Relaxed crystal structures

BaAu11In (C2/m), relaxed in r2SCAN:
{"group": "C2/m", "cell": {"a": 5.599, "b": 12.821, "c": 7.729, "beta": 109.55}, "sites": [["Ba", "2a", 0, 0, 0], ["Au", "2c", 0, 0, 0.5], ["Au", "4e", 0.25, 0.25, 0], ["Au", "8j", 0.0988, 0.3897, 0.2222], ["Au", "8j", 0.1529, 0.1793, 0.3456], ["In", "2d", 0, 0.5, 0.5]]}

BaIn6 (P4/nbm), relaxed in r2SCAN:
{"group": "P4/nbm", "origin": 2, "cell": {"a": 6.86, "c": 8.886}, "sites": [["Ba", "2c", 0.75, 0.25, 0], ["In", "4g", 0.25, 0.25, 0.1642], ["In", "8m", 0.0528, 0.9472, 0.3501]]}

Ba2Au2In (C2/c), relaxed in r2SCAN:
{"group": "C2/c", "cell": {"a": 11.301, "b": 6.335, "c": 8.859, "beta": 104.93}, "sites": [["Ba", "8f", 0.1486, 0.1473, 0.1464], ["Au", "8f", 0.1376, 0.363, 0.4939], ["In", "4e", 0, 0.641, 0.25]]}

Ba3AuIn (Fmmm), relaxed in r2SCAN:
{"group": "Fmmm", "cell": {"a": 7.829, "b": 10.585, "c": 18.475}, "sites": [["Ba", "8i", 0, 0, 0.2058], ["Ba", "16m", 0, 0.1997, 0.4019], ["Au", "8f", 0.25, 0.25, 0.25], ["In", "8g", 0.1854, 0, 0]]}

Ba3Au8 (Immm), relaxed in r2SCAN:
{"group": "Immm", "cell": {"a": 4.359, "b": 4.727, "c": 28.581}, "sites": [["Ba", "2a", 0, 0, 0], ["Ba", "4j", 0.5, 0, 0.3495], ["Au", "4i", 0, 0, 0.2544], ["Au", "4i", 0, 0, 0.4515], ["Au", "4j", 0.5, 0, 0.098], ["Au", "4j", 0.5, 0, 0.1929]]}

BaIn6 (I4/mmm), relaxed in r2SCAN:
{"group": "I4/mmm", "cell": {"a": 4.952, "c": 33.693}, "sites": [["Ba", "4e", 0, 0, 0.1606], ["In", "2a", 0, 0, 0], ["In", "2b", 0, 0, 0.5], ["In", "8g", 0, 0.5, 0.0634], ["In", "4e", 0, 0, 0.3846], ["In", "4e", 0, 0, 0.2992], ["In", "4d", 0, 0.5, 0.25]]}

Ba3AuIn (Pnma), relaxed in r2SCAN:
{"group": "Pnma", "cell": {"a": 8.617, "b": 9.855, "c": 9.612}, "sites": [["Ba", "8d", 0.1531, 0.0186, 0.6702], ["Ba", "4c", 0.0183, 0.25, 1.0111], ["Au", "4c", 0.3812, 0.25, 0.8895], ["In", "4c", 0.6255, 0.25, 0.1294]]}
